Relaxed point defects in Sc3Nb2Si3 (P63/mcm)

Each is one defect in a periodic cell, named by the atoms that it adds and removes. Nearby atoms may have rearranged, and its site needn't be the most stable one. Unless it was free, the lattice is the bulk crystal's, which may come from another functional.

One Sc vacancy (Nb12Sc17Si18), relaxed in r2SCAN:
47
Lattice="3.9024 -6.7591 5.4368 -7.8048 0 5.4368 -3.9024 -6.7591 -5.4368" pbc="T T T"
Si -8.574 -6.759 -1.453
Si -1.545 -10.838 -1.367
Sc -2.903 -8.447 -1.351
Sc -2.903 -5.071 -1.351
Si -1.545 -2.68 -1.367
Sc -5.869 -6.759 -1.331
Nb -7.81 -8.991 -0.005
Nb -7.81 -4.528 -0.005
Si 0.774 -6.759 1.317
Sc -0.99 -11.8 1.361
Si -6.252 -10.806 1.357
Si -2.352 -9.441 1.352
Sc -4.882 -8.419 1.356
Si -7.085 -6.759 1.364
Sc -1.982 -6.759 1.374
Sc -4.882 -5.099 1.356
Si -2.352 -4.078 1.352
Si -6.252 -2.713 1.357
Sc -0.99 -1.718 1.361
Nb -3.895 -11.254 2.711
Nb -7.808 -8.989 2.726
Nb 0.008 -9.029 2.715
Nb -7.808 -4.529 2.726
Nb 0.008 -4.489 2.715
Nb -3.895 -2.265 2.711
Sc -6.817 -11.837 4.07
Si -1.55 -10.83 4.098
Si -5.46 -9.46 4.059
Sc -2.938 -8.442 4.076
Sc -5.815 -6.759 4.071
Si -0.804 -6.759 4.07
Sc 1.92 -6.759 4.057
Sc -2.938 -5.076 4.076
Si -5.46 -4.059 4.059
Si -1.55 -2.688 4.098
Sc -6.817 -1.682 4.07
Si -8.543 -6.759 4.186
Nb -7.79 -9.048 5.449
Nb 0.005 -9.008 5.434
Nb -7.79 -4.47 5.449
Nb 0.005 -4.51 5.434
Si -6.228 -10.844 6.81
Sc -4.873 -8.436 6.798
Sc -1.964 -6.759 6.777
Si 0.797 -6.759 6.826
Sc -4.873 -5.082 6.798
Si -6.228 -2.674 6.81

One Nb vacancy (Nb11Sc18Si18), relaxed in r2SCAN:
47
Lattice="3.9024 -6.7591 5.4368 -7.8048 0 5.4368 -3.9024 -6.7591 -5.4368" pbc="T T T"
Si -1.604 -10.811 -1.437
Sc -2.921 -8.435 -1.363
Sc -5.844 -6.751 -1.354
Sc -2.931 -5.108 -1.352
Si -1.563 -2.709 -1.403
Si -8.592 -6.776 -1.326
Nb -3.878 -11.251 0
Nb -7.805 -9.012 0.048
Nb 0 -4.534 0
Si -2.359 -4.053 1.326
Si -6.233 -2.689 1.326
Sc -0.96 -11.83 1.363
Si -6.24 -10.81 1.403
Si -2.36 -9.502 1.437
Sc -4.846 -8.426 1.352
Si -7.03 -6.758 1.403
Sc -1.96 -6.771 1.363
Sc -9.792 -6.743 1.352
Si 0.756 -6.724 1.437
Sc -4.88 -5.081 1.354
Sc -0.964 -1.686 1.354
Nb 0 -9.012 2.605
Nb -3.902 -11.3 2.718
Nb -7.775 -4.489 2.718
Nb -0.03 -4.489 2.718
Nb -3.902 -2.253 2.718
Nb -7.805 -9.012 2.832
Si -1.565 -10.81 4.034
Si -5.445 -9.502 4
Si -0.775 -6.758 4.034
Si -8.56 -6.724 4
Sc -6.844 -11.83 4.074
Sc -2.958 -8.426 4.084
Sc -5.844 -6.771 4.074
Sc 1.987 -6.743 4.084
Sc -2.924 -5.081 4.083
Si -5.446 -4.053 4.111
Si -1.572 -2.689 4.111
Sc -6.841 -1.686 4.083
Nb -3.927 -11.251 5.437
Nb 0 -9.012 5.389
Sc -4.884 -8.435 6.8
Sc -1.96 -6.751 6.791
Si 0.787 -6.776 6.762
Sc -4.874 -5.108 6.789
Si -6.242 -2.709 6.839
Si -6.201 -10.811 6.873

One Si vacancy (Nb12Sc18Si17), relaxed in r2SCAN:
47
Lattice="3.9024 -6.7591 5.4368 -7.8048 0 5.4368 -3.9024 -6.7591 -5.4368" pbc="T T T"
Si -1.551 -10.818 -1.379
Sc -2.937 -8.432 -1.358
Si -8.603 -6.759 -1.355
Sc -5.86 -6.759 -1.439
Sc -2.937 -5.086 -1.358
Si -1.551 -2.7 -1.379
Nb -3.909 -11.256 -0.002
Nb -7.797 -8.991 -0.019
Nb -7.797 -4.527 -0.019
Nb -3.909 -2.262 -0.002
Sc -0.963 -11.835 1.347
Sc -0.963 -1.684 1.347
Si -6.245 -10.811 1.356
Si -2.359 -9.451 1.358
Sc -4.888 -8.437 1.363
Sc -9.655 -6.759 1.362
Sc -1.96 -6.759 1.351
Si 0.791 -6.759 1.389
Sc -4.888 -5.081 1.363
Si -2.359 -4.067 1.358
Si -6.245 -2.707 1.356
Nb -3.906 -11.259 2.718
Nb -7.79 -8.99 2.74
Nb -0.003 -9.026 2.717
Nb -7.79 -4.528 2.74
Nb -0.003 -4.493 2.717
Nb -3.906 -2.259 2.718
Sc -6.831 -11.829 4.084
Si -1.555 -10.837 4.083
Si -5.447 -9.444 4.094
Sc -2.931 -8.444 4.072
Si -8.597 -6.759 4.081
Si -0.79 -6.759 4.072
Sc 1.959 -6.759 4.071
Sc -2.931 -5.075 4.072
Si -5.447 -4.074 4.094
Si -1.555 -2.681 4.083
Sc -6.831 -1.69 4.084
Sc -5.852 -6.759 4.169
Nb -7.799 -9.024 5.44
Nb -7.799 -4.495 5.44
Si -6.23 -10.838 6.803
Sc -4.872 -8.452 6.808
Sc -1.956 -6.759 6.804
Si 0.795 -6.759 6.768
Sc -4.872 -5.067 6.808
Si -6.23 -2.681 6.803
